Relaxed structures from a DFT study of Hf on In's site next to Li on Zn's site in InGaZnO4 (P2/m)

They can include metastable forms and reference structures, such as a clean host or a free molecule. Learned potentials proposed many of the starting structures, and made any amorphous part.

A periodic cell (Ga24HfIn23LiO96Zn23, charge +2, net moment 2 μB), relaxed in HSE06:
168
Lattice="-9.4983 3.2922 -8.6329 -2.0037 -9.8765 8.6329 -7.7547 6.5843 8.6329" pbc="T T T"
O -11.442 4.92 -5.447
O -8.602 3.302 -5.323
In -7.62 1.648 -4.332
In -10.494 3.285 -4.316
In -10.482 0.013 -4.244
O -6.648 0.006 -3.321
O -12.394 3.277 -3.314
O -9.532 1.658 -3.177
O -9.522 -1.62 -3.147
Zn -12.404 -0.024 -1.304
Zn -6.698 -0.008 -1.333
Zn -12.424 3.291 -1.329
Zn -6.696 3.282 -1.323
Zn -12.428 6.61 -1.343
Ga -9.536 -1.636 -1.176
Ga -9.547 1.641 -1.223
Ga -3.811 1.635 -1.227
Ga -9.552 4.943 -1.247
Ga -15.295 8.261 -1.233
O -10.453 -3.281 -1.085
O -10.452 0.005 -1.042
O -4.725 -0.009 -1.029
O -10.449 3.291 -1.026
O -7.695 -1.638 -0.9
O -13.43 1.622 -0.913
O -7.706 1.633 -0.886
O -13.434 4.956 -0.932
O -15.328 4.884 0.845
O -9.551 -1.653 0.931
O -3.792 -1.662 0.931
O -3.797 1.637 0.943
O -9.546 4.953 0.934
O -15.29 8.224 0.937
O -9.555 -4.906 0.964
O -1.043 -0.03 1.04
O -9.557 1.624 0.974
O -12.543 3.301 1.023
O -12.54 6.593 1.044
O -12.513 -3.304 1.076
O -6.793 -3.275 1.131
O -12.527 0.004 1.1
O -6.808 -0.017 1.133
O -6.797 3.307 1.057
Ga -13.456 -1.652 1.23
Ga -1.954 -1.677 1.235
Ga -7.704 1.649 1.24
Ga -13.453 1.659 1.204
Ga -13.451 4.942 1.215
Zn -10.564 -6.583 1.323
Ga -7.696 -4.934 1.254
Zn -4.797 -3.307 1.297
Ga -7.726 -1.646 1.341
Zn -4.817 -0.013 1.315
Zn -10.558 3.296 1.303
Zn -16.315 6.577 1.312
Zn -10.546 -0.022 1.427
Zn -10.545 -3.265 1.468
O -13.492 1.665 3.149
O -7.706 -4.955 3.2
O -13.485 -1.657 3.167
O -1.928 -1.688 3.181
O -7.704 1.67 3.195
O -13.485 4.946 3.158
O -7.691 4.984 3.175
O -13.449 8.234 3.19
O -4.828 -3.319 3.297
O -7.824 -1.648 3.304
O -4.85 -0.015 3.317
O -16.408 3.299 3.345
O -10.613 3.294 3.299
O -4.864 3.278 3.319
O -16.372 6.575 3.294
O -10.593 6.619 3.29
O -10.537 -0.113 3.435
O -10.539 -3.169 3.456
In -12.55 0.01 4.224
In -6.748 -6.59 4.307
In -9.624 -4.95 4.322
In -12.533 -3.304 4.28
In -6.741 -3.307 4.266
In -3.861 -1.658 4.297
In -15.394 -1.647 4.297
In -6.759 0.007 4.265
In -15.396 1.648 4.319
In -3.876 1.634 4.314
In -9.621 1.659 4.286
In -12.522 3.308 4.278
In -6.759 3.305 4.297
In -15.384 4.95 4.328
In -9.636 4.955 4.287
In -12.507 6.589 4.295
In -3.89 -4.948 4.379
Hf -9.66 -1.623 4.795
O -8.652 -6.593 5.325
O -14.418 -3.297 5.308
O -8.6 -3.33 5.331
O -2.906 -3.291 5.34
O -14.422 0.007 5.298
O -14.408 3.293 5.307
O -8.659 3.309 5.307
O -2.932 -6.588 5.387
O -11.558 -4.927 5.443
O -5.804 -4.948 5.448
O -5.805 -1.652 5.442
O -11.688 -1.619 5.4
O -8.604 0.059 5.358
O -11.593 1.642 5.399
O -11.567 4.94 5.426
O -5.813 -8.233 5.45
O -17.283 1.622 5.49
O -5.817 1.632 5.459
O -9.752 -1.658 7.034
Li -8.745 -0.061 7.336
Zn -14.477 0.01 7.283
Ga -11.669 1.644 7.319
Zn -14.479 3.316 7.295
Zn -8.669 3.345 7.282
Zn -8.701 6.583 7.334
Zn -2.933 -6.592 7.386
Ga -5.806 -4.972 7.398
Zn -8.692 -3.298 7.369
Ga -5.747 -1.748 7.351
Ga -11.573 -1.639 7.388
O -9.76 1.631 7.418
Ga -5.755 1.732 7.369
Ga -11.57 4.938 7.377
O -6.67 -0.014 7.489
Ga -17.306 1.662 7.452
O -6.722 -6.6 7.601
O -12.469 -3.284 7.607
O -6.709 -3.325 7.605
O -18.218 0.013 7.616
O -12.507 0 7.609
O -12.503 3.293 7.601
O -6.714 3.325 7.595
O -3.972 -8.236 7.729
O -9.714 -4.943 7.72
O -3.963 -4.936 7.742
O -15.463 -1.635 7.706
O -15.457 1.662 7.748
O -9.728 4.927 7.708
O -11.419 -1.624 9.459
O -5.834 -1.581 9.481
O -11.417 1.639 9.465
O -5.81 -4.936 9.569
O -8.826 -3.202 9.589
O -8.822 -0.001 9.568
O -8.818 3.205 9.602
O -14.524 0.005 9.694
Ga -3.953 -8.249 9.871
Ga -9.709 -4.92 9.86
Zn -12.552 -3.269 9.928
Zn -6.816 -3.28 9.938
Ga -15.447 -1.636 9.88
Zn -12.535 0.005 9.926
Zn -6.822 -6.591 9.959
Zn -6.855 0.005 10.045
Ga -9.675 -1.61 10.075
Ga -9.671 1.614 10.087
O -6.886 -3.274 11.92
O -9.69 -1.608 11.922
O -12.572 0.001 11.92
O -9.685 1.612 11.929
In -8.752 -3.298 13.009
In -11.652 -1.641 13.012
In -8.745 0.003 13.144
O -10.667 -3.301 13.974
O -7.807 -4.941 14.082

A periodic cell (Ga24HfIn23LiO96Zn23, charge +1, net moment 1 μB), relaxed in HSE06:
168
Lattice="-9.4983 3.2922 -8.6329 -2.0037 -9.8765 8.6329 -7.7547 6.5843 8.6329" pbc="T T T"
O -11.445 4.923 -5.445
O -8.603 3.3 -5.324
In -10.494 -0.012 -4.361
In -7.623 1.643 -4.325
In -10.496 3.283 -4.304
O -6.641 0.005 -3.316
O -12.401 3.287 -3.304
O -9.543 -1.624 -3.184
O -9.543 1.635 -3.2
Zn -12.399 -0.034 -1.358
Zn -6.698 -0.013 -1.328
Ga -9.551 1.629 -1.251
Zn -12.425 3.288 -1.317
Zn -6.697 3.279 -1.32
Ga -9.553 4.937 -1.251
Zn -12.427 6.61 -1.345
Ga -9.54 -1.638 -1.213
Ga -3.81 1.635 -1.225
Ga -15.299 8.257 -1.231
O -10.458 -3.277 -1.068
O -10.456 -0.001 -1.046
O -4.725 -0.007 -1.02
O -10.445 3.282 -1.041
O -7.704 -1.642 -0.932
O -13.418 1.606 -0.925
O -7.713 1.63 -0.895
O -13.432 4.957 -0.931
O -15.324 4.882 0.846
O -3.794 -1.65 0.937
O -9.55 -1.645 0.931
O -3.794 1.644 0.939
O -9.548 4.94 0.935
O -15.29 8.231 0.93
O -9.557 -4.905 0.968
O -1.04 -0.008 1.03
O -9.561 1.621 0.973
O -12.54 3.295 1.015
O -12.513 -3.296 1.088
O -6.812 -3.268 1.114
O -12.52 0.003 1.111
O -6.815 -0.02 1.127
O -6.797 3.297 1.051
O -12.541 6.589 1.052
Ga -1.951 -1.658 1.235
Ga -13.451 -1.646 1.232
Ga -7.713 1.644 1.248
Ga -13.442 1.65 1.216
Ga -13.452 4.936 1.224
Zn -10.563 -6.578 1.321
Ga -7.701 -4.934 1.25
Zn -4.817 -3.292 1.308
Zn -4.818 -0.009 1.316
Zn -10.556 3.285 1.321
Zn -16.318 6.581 1.304
Ga -7.737 -1.646 1.353
Zn -10.544 -0.023 1.438
Zn -10.544 -3.259 1.452
O -7.701 -4.956 3.199
O -13.484 -1.648 3.174
O -1.943 -1.645 3.187
O -13.482 1.664 3.161
O -7.707 1.669 3.2
O -13.476 4.934 3.164
O -7.689 4.981 3.176
O -13.452 8.232 3.193
O -4.853 -3.281 3.309
O -7.82 -1.655 3.309
O -4.854 -0.006 3.318
O -16.375 3.293 3.335
O -10.611 3.287 3.312
O -4.866 3.283 3.319
O -16.336 6.572 3.289
O -10.59 6.609 3.294
O -10.534 -3.171 3.45
O -10.533 -0.113 3.448
In -6.749 -6.593 4.32
In -9.623 -4.951 4.31
In -3.863 -4.951 4.26
In -12.53 -3.301 4.27
In -6.74 -3.309 4.289
In -3.863 -1.65 4.31
In -15.39 -1.643 4.3
In -12.541 0.017 4.253
In -6.759 0.008 4.27
In -15.393 1.65 4.33
In -3.878 1.639 4.316
In -9.622 1.657 4.338
In -12.511 3.298 4.312
In -6.762 3.306 4.306
In -15.379 4.945 4.34
In -9.633 4.949 4.302
In -12.506 6.583 4.292
Hf -9.656 -1.623 4.802
O -8.656 -6.592 5.327
O -2.92 -6.569 5.346
O -14.415 -3.296 5.307
O -8.602 -3.339 5.336
O -2.893 -3.313 5.292
O -14.422 0.008 5.308
O -14.404 3.291 5.32
O -8.651 3.316 5.315
O -5.781 -4.951 5.432
O -11.556 -4.928 5.439
O -11.687 -1.63 5.4
O -8.593 0.044 5.357
O -11.572 1.64 5.424
O -11.566 4.947 5.431
O -5.818 -8.243 5.458
O -5.805 -1.641 5.457
O -17.295 1.647 5.471
O -5.812 1.638 5.459
O -9.753 -1.66 7.032
Zn -2.93 -6.581 7.339
Zn -14.452 0.015 7.3
Li -8.801 0.021 7.34
Zn -14.454 3.308 7.315
Zn -8.72 3.264 7.304
Zn -8.702 6.576 7.342
Ga -5.793 -4.971 7.374
Zn -8.692 -3.294 7.376
Ga -5.743 -1.743 7.367
Ga -11.573 -1.638 7.394
Ga -11.557 1.646 7.376
Ga -17.307 1.671 7.426
Ga -5.757 1.74 7.371
Ga -11.564 4.933 7.387
O -6.662 -0.007 7.495
O -6.719 -6.594 7.594
O -12.469 -3.29 7.607
O -6.703 -3.329 7.597
O -18.212 0.02 7.604
O -12.481 0.003 7.603
O -12.48 3.29 7.594
O -6.721 3.325 7.591
O -3.966 -8.22 7.716
O -9.716 -4.946 7.717
O -3.955 -4.934 7.742
O -15.46 -1.636 7.701
O -15.463 1.66 7.742
O -9.743 1.651 7.729
O -9.725 4.928 7.705
O -11.422 -1.644 9.462
O -5.815 -1.593 9.478
O -5.804 -4.936 9.571
O -8.821 -3.226 9.588
O -8.79 -0.07 9.589
O -11.566 1.638 9.595
O -14.541 0 9.685
O -8.789 3.283 9.683
Ga -9.706 1.621 9.794
Ga -3.95 -8.235 9.871
Ga -9.71 -4.93 9.864
Zn -12.551 -3.278 9.933
Zn -6.811 -3.284 9.941
Ga -15.452 -1.64 9.881
Zn -12.557 -0.014 9.937
Zn -6.82 -6.586 9.959
Zn -6.858 -0.004 10.033
Ga -9.673 -1.63 10.071
O -9.681 1.602 11.787
O -6.882 -3.272 11.922
O -9.701 -1.641 11.919
O -12.598 -0.039 11.931
In -8.751 -3.296 13.016
In -11.653 -1.647 13.024
In -8.756 0.024 13.038
O -10.666 -3.302 13.982
O -7.803 -4.938 14.082

A periodic cell (Ga24HfIn23LiO96Zn23), relaxed in HSE06:
168
Lattice="-9.4983 3.2922 -8.6329 -2.0037 -9.8765 8.6329 -7.7547 6.5843 8.6329" pbc="T T T"
O -11.451 4.925 -5.449
O -8.607 3.301 -5.323
In -10.502 -0.008 -4.348
In -7.626 1.644 -4.315
In -10.502 3.286 -4.304
O -6.648 -0.004 -3.32
O -12.401 3.291 -3.303
O -9.544 -1.632 -3.198
O -9.549 1.645 -3.193
Zn -12.426 -0.005 -1.343
Zn -6.703 -0.018 -1.332
Zn -12.446 3.292 -1.309
Zn -6.699 3.284 -1.318
Ga -9.556 4.939 -1.254
Zn -12.451 6.586 -1.337
Ga -9.543 -1.639 -1.231
Ga -9.557 1.632 -1.246
Ga -3.813 1.645 -1.221
Ga -15.303 8.223 -1.22
O -10.458 -3.281 -1.061
O -10.462 -0.002 -1.057
O -4.725 -0.004 -1.026
O -10.452 3.286 -1.039
O -7.709 -1.648 -0.942
O -13.453 1.627 -0.921
O -7.716 1.632 -0.902
O -13.463 4.946 -0.925
O -9.548 -1.643 0.928
O -3.797 -1.649 0.931
O -3.796 1.644 0.93
O -9.548 4.94 0.94
O -15.29 8.238 0.927
O -9.558 -4.907 0.971
O -1.042 -0.006 1.03
O -9.561 1.62 0.968
O -12.536 3.297 1.029
O -6.801 3.297 1.047
O -15.288 4.947 0.954
O -12.517 -3.294 1.086
O -6.816 -3.265 1.113
O -12.511 -0.001 1.094
O -6.817 -0.022 1.107
O -12.529 6.595 1.053
Ga -7.703 -4.932 1.247
Ga -1.952 -1.662 1.239
Ga -13.453 -1.642 1.226
Ga -13.441 1.645 1.222
Ga -13.448 4.944 1.236
Zn -10.562 -6.577 1.321
Zn -4.822 -3.294 1.306
Zn -4.824 -0.009 1.322
Ga -7.713 1.641 1.254
Zn -10.561 3.286 1.323
Zn -16.316 6.583 1.313
Zn -10.544 -3.258 1.44
Ga -7.739 -1.645 1.364
Zn -10.545 -0.027 1.437
O -7.7 -4.953 3.198
O -13.49 -1.645 3.169
O -1.951 -1.64 3.189
O -13.447 1.662 3.178
O -7.705 1.661 3.198
O -13.439 4.939 3.188
O -7.69 4.974 3.183
O -13.453 8.233 3.195
O -4.849 -3.291 3.301
O -7.821 -1.65 3.31
O -4.857 -0.005 3.314
O -16.379 3.294 3.279
O -10.605 3.287 3.316
O -4.861 3.292 3.31
O -16.351 6.596 3.305
O -10.587 6.608 3.305
O -10.542 -3.173 3.441
O -10.549 -0.117 3.439
In -6.75 -6.589 4.319
In -9.625 -4.947 4.305
In -3.864 -4.948 4.269
In -12.535 -3.299 4.265
In -6.735 -3.301 4.296
In -15.393 -1.644 4.31
In -3.874 -1.649 4.318
In -12.543 0.018 4.263
In -6.753 0.008 4.326
In -3.888 1.641 4.322
In -15.396 1.658 4.272
In -9.623 1.654 4.33
In -12.505 3.297 4.327
In -6.756 3.295 4.315
In -15.382 4.938 4.288
In -9.63 4.944 4.309
In -12.505 6.583 4.305
Hf -9.66 -1.621 4.8
O -8.657 -6.589 5.327
O -2.908 -6.57 5.339
O -14.413 -3.295 5.309
O -8.608 -3.34 5.33
O -2.898 -3.306 5.302
O -14.432 0.019 5.301
O -8.623 0.045 5.335
O -14.417 3.29 5.303
O -8.651 3.312 5.317
O -11.558 -4.927 5.434
O -5.784 -4.949 5.434
O -5.796 -1.653 5.435
O -11.693 -1.634 5.399
O -11.565 1.64 5.434
O -5.801 1.652 5.439
O -11.555 4.946 5.444
O -5.819 -8.238 5.461
O -17.293 1.653 5.459
O -9.754 -1.663 7.03
Zn -2.929 -6.575 7.328
Zn -14.457 0.013 7.29
Li -8.686 0.025 7.328
Zn -14.459 3.307 7.293
Zn -8.706 3.253 7.31
Ga -5.801 -4.936 7.381
Zn -8.684 -3.287 7.379
Ga -11.572 -1.643 7.395
Ga -5.808 -1.627 7.383
Ga -11.548 1.641 7.384
Ga -5.817 1.626 7.389
Ga -17.307 1.665 7.408
Ga -11.562 4.932 7.396
Zn -8.7 6.572 7.351
O -6.72 -6.58 7.59
O -12.477 -3.295 7.6
O -6.704 -3.289 7.592
O -18.207 0.01 7.597
O -12.484 -0.002 7.599
O -6.689 -0.004 7.619
O -12.484 3.287 7.59
O -6.717 3.286 7.598
O -3.966 -8.218 7.713
O -9.72 -4.942 7.714
O -3.956 -4.933 7.735
O -15.46 -1.639 7.702
O -9.733 1.646 7.735
O -15.465 1.66 7.743
O -9.72 4.922 7.712
O -11.432 -1.652 9.465
O -5.805 -4.941 9.557
O -8.828 -3.232 9.595
O -5.784 -1.662 9.586
O -8.827 -0.07 9.631
O -11.572 1.637 9.584
O -14.542 0.001 9.688
O -8.793 3.283 9.695
Ga -9.708 1.615 9.794
Ga -3.952 -8.233 9.869
Ga -9.712 -4.93 9.872
Zn -12.551 -3.28 9.941
Ga -15.451 -1.641 9.88
Zn -12.558 -0.016 9.936
Zn -6.834 -0.006 9.876
Zn -6.822 -6.583 9.957
Zn -6.811 -3.29 9.95
Ga -9.681 -1.634 10.077
O -9.696 1.617 11.793
O -6.898 -3.295 11.936
O -9.713 -1.659 11.926
O -12.598 -0.04 11.933
In -8.752 -3.303 13.033
In -11.651 -1.648 13.03
In -8.746 0.023 12.992
O -10.669 -3.305 13.993
O -7.807 -4.949 14.093

A periodic cell (Ga24HfIn23LiO96Zn23, charge +2, net moment 2 μB), relaxed in DD-r2SCAN (24.7% exact exchange):
168
Lattice="-9.4467 3.2725 -8.5453 -1.9887 -9.8174 8.5453 -7.7065 6.545 8.5453" pbc="T T T"
O -11.378 4.89 -5.403
O -8.555 3.281 -5.281
In -7.579 1.637 -4.297
In -10.436 3.265 -4.281
In -10.424 0.012 -4.206
O -6.612 0.006 -3.289
O -12.325 3.257 -3.288
O -9.468 -1.608 -3.114
O -9.479 1.649 -3.149
Zn -12.333 -0.024 -1.289
Zn -6.659 -0.007 -1.317
Zn -12.353 3.271 -1.318
Zn -6.657 3.263 -1.31
Zn -12.355 6.57 -1.33
Ga -9.485 -1.626 -1.164
Ga -9.495 1.633 -1.212
Ga -3.793 1.624 -1.218
Ga -9.5 4.914 -1.237
Ga -15.208 8.213 -1.225
O -10.394 -3.263 -1.078
O -10.393 0.007 -1.032
O -4.699 -0.01 -1.021
O -10.391 3.272 -1.021
O -7.653 -1.628 -0.893
O -13.356 1.613 -0.916
O -7.665 1.624 -0.885
O -13.359 4.926 -0.935
O -15.241 4.849 0.823
O -9.498 -4.878 0.947
O -3.769 -1.655 0.915
O -9.497 -1.643 0.913
O -3.774 1.627 0.926
O -9.489 4.925 0.918
O -15.201 8.172 0.923
O -1.038 -0.032 1.019
O -9.502 1.617 0.956
O -12.474 3.281 1.001
O -6.759 3.289 1.032
O -12.469 6.551 1.022
O -12.441 -3.285 1.053
O -6.753 -3.257 1.107
O -12.458 0.006 1.076
O -6.769 -0.016 1.11
Ga -7.649 -4.907 1.228
Ga -1.941 -1.67 1.208
Ga -13.378 -1.642 1.205
Ga -7.658 1.641 1.213
Ga -13.379 1.651 1.179
Ga -13.376 4.911 1.19
Zn -10.505 -6.546 1.294
Zn -4.769 -3.293 1.268
Ga -7.681 -1.637 1.306
Zn -4.791 -0.015 1.283
Zn -10.501 3.279 1.273
Zn -16.222 6.534 1.283
Zn -10.487 -3.246 1.435
Zn -10.489 -0.021 1.391
O -1.914 -1.682 3.137
O -13.406 -1.648 3.124
O -13.417 1.656 3.107
O -7.658 1.662 3.148
O -13.41 4.916 3.116
O -7.644 4.956 3.131
O -13.371 8.184 3.147
O -7.66 -4.928 3.155
O -16.278 6.533 3.249
O -10.531 6.581 3.245
O -4.797 -3.303 3.251
O -7.78 -1.64 3.255
O -4.819 -0.016 3.268
O -16.316 3.279 3.31
O -10.554 3.275 3.253
O -4.835 3.26 3.272
O -10.477 -3.152 3.408
O -10.477 -0.111 3.385
In -12.459 -3.284 4.228
In -6.7 -3.288 4.211
In -15.303 -1.637 4.244
In -3.838 -1.649 4.244
In -12.476 0.01 4.173
In -6.718 0.008 4.205
In -9.564 1.65 4.229
In -12.449 3.287 4.228
In -6.719 3.286 4.245
In -9.579 4.925 4.234
In -12.435 6.548 4.242
In -6.708 -6.553 4.256
In -9.567 -4.922 4.269
In -3.867 -4.919 4.33
In -15.306 1.638 4.273
In -3.853 1.625 4.259
In -15.294 4.92 4.282
Hf -9.598 -1.612 4.733
O -14.334 -3.278 5.249
O -14.336 0.006 5.241
O -8.608 3.29 5.246
O -8.601 -6.555 5.266
O -2.916 -6.549 5.332
O -8.545 -3.315 5.272
O -2.889 -3.27 5.283
O -11.623 -1.609 5.341
O -8.549 0.064 5.297
O -11.522 1.631 5.34
O -14.323 3.273 5.254
O -5.78 -8.185 5.39
O -11.49 -4.898 5.381
O -5.771 -4.919 5.387
O -5.773 -1.642 5.378
O -17.181 1.609 5.433
O -5.783 1.623 5.394
O -11.5 4.91 5.366
O -9.694 -1.649 6.967
Zn -14.389 0.009 7.21
Ga -11.6 1.632 7.245
Zn -14.39 3.295 7.227
Zn -8.611 3.329 7.206
Zn -2.913 -6.554 7.314
Ga -5.773 -4.944 7.319
Zn -8.637 -3.278 7.29
Ga -5.713 -1.742 7.271
Ga -11.506 -1.63 7.308
Li -8.692 -0.063 7.259
O -9.695 1.62 7.327
Ga -5.72 1.727 7.286
Ga -11.503 4.907 7.299
Zn -8.647 6.543 7.258
O -6.636 -0.013 7.395
Ga -17.206 1.651 7.376
O -6.681 -6.562 7.52
O -12.394 -3.264 7.525
O -6.668 -3.307 7.522
O -18.111 0.012 7.536
O -12.432 -0.002 7.526
O -12.426 3.272 7.519
O -6.671 3.307 7.512
O -3.949 -8.189 7.641
O -9.657 -4.912 7.63
O -15.372 -1.626 7.621
O -9.671 4.898 7.621
O -3.94 -4.907 7.653
O -15.367 1.65 7.662
O -11.348 -1.614 9.357
O -5.799 -1.566 9.371
O -11.344 1.626 9.355
O -5.772 -4.906 9.465
O -8.772 -3.182 9.482
O -8.765 0 9.456
O -8.765 3.181 9.487
O -14.436 0.003 9.584
Ga -9.647 -4.888 9.746
Ga -3.926 -8.202 9.758
Zn -6.781 -6.552 9.841
Zn -6.774 -3.258 9.821
Zn -12.478 -3.247 9.811
Ga -15.353 -1.628 9.765
Zn -12.46 0.004 9.811
Zn -6.816 0.004 9.939
Ga -9.613 -1.599 9.955
Ga -9.61 1.601 9.974
O -6.841 -3.252 11.787
O -9.628 -1.595 11.791
O -12.494 0.001 11.789
O -9.623 1.6 11.802
In -8.697 -3.278 12.867
In -11.579 -1.632 12.873
In -8.692 0.002 13.013
O -10.6 -3.283 13.828
O -7.757 -4.911 13.934

A periodic cell (Ga24HfIn23LiO96Zn23, charge +1, net moment 1 μB), relaxed in DD-r2SCAN (24.7% exact exchange):
168
Lattice="-9.4467 3.2725 -8.5453 -1.9887 -9.8174 8.5453 -7.7065 6.545 8.5453" pbc="T T T"
O -11.382 4.892 -5.395
O -8.557 3.278 -5.275
In -10.436 -0.012 -4.317
In -7.583 1.632 -4.282
In -10.438 3.263 -4.262
O -6.604 0.005 -3.277
O -12.333 3.267 -3.27
O -9.491 1.624 -3.164
O -9.491 -1.612 -3.144
Zn -12.329 -0.034 -1.338
Zn -6.659 -0.012 -1.305
Zn -12.355 3.269 -1.3
Zn -6.659 3.261 -1.3
Zn -12.356 6.57 -1.326
Ga -9.491 -1.627 -1.193
Ga -9.501 1.621 -1.231
Ga -3.792 1.624 -1.209
Ga -9.502 4.909 -1.234
Ga -15.214 8.208 -1.215
O -10.401 -3.258 -1.053
O -10.4 0 -1.029
O -4.699 -0.009 -1.007
O -10.387 3.264 -1.03
O -7.663 -1.632 -0.916
O -13.345 1.597 -0.922
O -7.672 1.621 -0.889
O -13.359 4.928 -0.927
O -15.238 4.846 0.831
O -9.498 -1.635 0.918
O -3.77 -1.642 0.926
O -3.771 1.634 0.928
O -9.492 4.912 0.925
O -15.202 8.179 0.921
O -9.501 -4.878 0.957
O -1.035 -0.009 1.015
O -9.506 1.614 0.958
O -12.471 3.276 0.999
O -6.759 3.28 1.033
O -12.471 6.547 1.036
O -12.443 -3.277 1.07
O -6.773 -3.25 1.094
O -12.452 0.005 1.094
O -6.776 -0.019 1.11
Ga -7.655 -4.907 1.23
Ga -1.938 -1.651 1.215
Ga -13.374 -1.636 1.211
Ga -13.369 1.642 1.196
Ga -7.668 1.637 1.226
Ga -13.378 4.906 1.204
Zn -10.505 -6.542 1.298
Zn -4.79 -3.275 1.283
Ga -7.693 -1.637 1.322
Zn -4.792 -0.01 1.29
Zn -10.5 3.268 1.297
Zn -16.224 6.538 1.283
Zn -10.486 -3.241 1.424
Zn -10.488 -0.02 1.409
O -13.406 -1.638 3.136
O -1.93 -1.636 3.15
O -13.409 1.656 3.124
O -13.401 4.904 3.129
O -7.643 4.953 3.139
O -7.655 -4.928 3.16
O -7.664 1.662 3.159
O -13.374 8.181 3.156
O -4.824 -3.263 3.267
O -7.777 -1.646 3.265
O -4.823 -0.007 3.275
O -16.281 3.274 3.308
O -10.552 3.267 3.273
O -4.837 3.265 3.277
O -16.24 6.53 3.253
O -10.529 6.57 3.255
O -10.474 -3.153 3.407
O -10.473 -0.111 3.404
In -3.841 -4.922 4.211
In -12.457 -3.281 4.225
In -6.699 -3.29 4.24
In -12.468 0.017 4.205
In -6.719 0.008 4.215
In -12.434 6.543 4.246
In -6.71 -6.555 4.274
In -9.567 -4.922 4.263
In -15.301 -1.633 4.253
In -3.841 -1.641 4.263
In -15.304 1.64 4.293
In -9.566 1.648 4.293
In -3.855 1.629 4.268
In -12.44 3.278 4.267
In -6.722 3.287 4.26
In -15.289 4.915 4.302
In -9.577 4.919 4.254
Hf -9.596 -1.613 4.746
O -2.876 -3.294 5.239
O -8.605 -6.554 5.274
O -2.905 -6.528 5.296
O -14.332 -3.276 5.253
O -8.548 -3.324 5.282
O -11.623 -1.62 5.347
O -14.337 0.006 5.257
O -8.538 0.048 5.302
O -14.319 3.272 5.274
O -8.6 3.298 5.26
O -5.785 -8.196 5.404
O -11.489 -4.897 5.383
O -5.746 -4.922 5.376
O -5.773 -1.63 5.397
O -17.196 1.635 5.421
O -11.507 1.629 5.368
O -5.779 1.628 5.4
O -11.499 4.916 5.377
O -9.695 -1.651 6.97
Zn -14.365 0.013 7.233
Zn -8.665 3.244 7.234
Zn -2.911 -6.542 7.273
Ga -5.76 -4.942 7.302
Zn -8.638 -3.275 7.303
Ga -5.71 -1.737 7.291
Ga -11.506 -1.628 7.319
Li -8.75 0.019 7.268
Ga -11.49 1.634 7.304
Ga -5.724 1.733 7.295
Zn -14.366 3.287 7.253
Ga -11.496 4.902 7.316
Zn -8.649 6.535 7.273
O -6.631 -0.007 7.406
Ga -17.208 1.659 7.359
O -6.678 -6.555 7.518
O -12.396 -3.27 7.53
O -6.663 -3.311 7.518
O -18.106 0.019 7.53
O -12.407 0.003 7.528
O -12.404 3.268 7.52
O -6.681 3.306 7.514
O -3.944 -8.173 7.633
O -9.66 -4.915 7.634
O -15.371 -1.628 7.621
O -9.685 1.641 7.644
O -9.667 4.897 7.624
O -3.933 -4.904 7.661
O -15.374 1.649 7.661
O -11.351 -1.635 9.365
O -5.782 -1.578 9.375
O -5.768 -4.905 9.472
O -8.766 -3.206 9.487
O -8.732 -0.07 9.486
O -11.491 1.625 9.498
O -14.454 -0.003 9.581
O -8.734 3.261 9.581
Ga -9.642 1.608 9.69
Ga -3.923 -8.188 9.763
Zn -6.78 -6.546 9.847
Ga -9.649 -4.898 9.756
Zn -12.478 -3.256 9.823
Zn -6.771 -3.261 9.831
Ga -15.359 -1.632 9.773
Zn -12.482 -0.018 9.826
Zn -6.817 -0.003 9.936
Ga -9.612 -1.619 9.96
O -9.618 1.59 11.664
O -6.839 -3.249 11.797
O -9.64 -1.629 11.795
O -12.522 -0.042 11.805
In -8.697 -3.276 12.883
In -11.581 -1.638 12.892
In -8.703 0.022 12.913
O -10.601 -3.284 13.842
O -7.753 -4.908 13.94
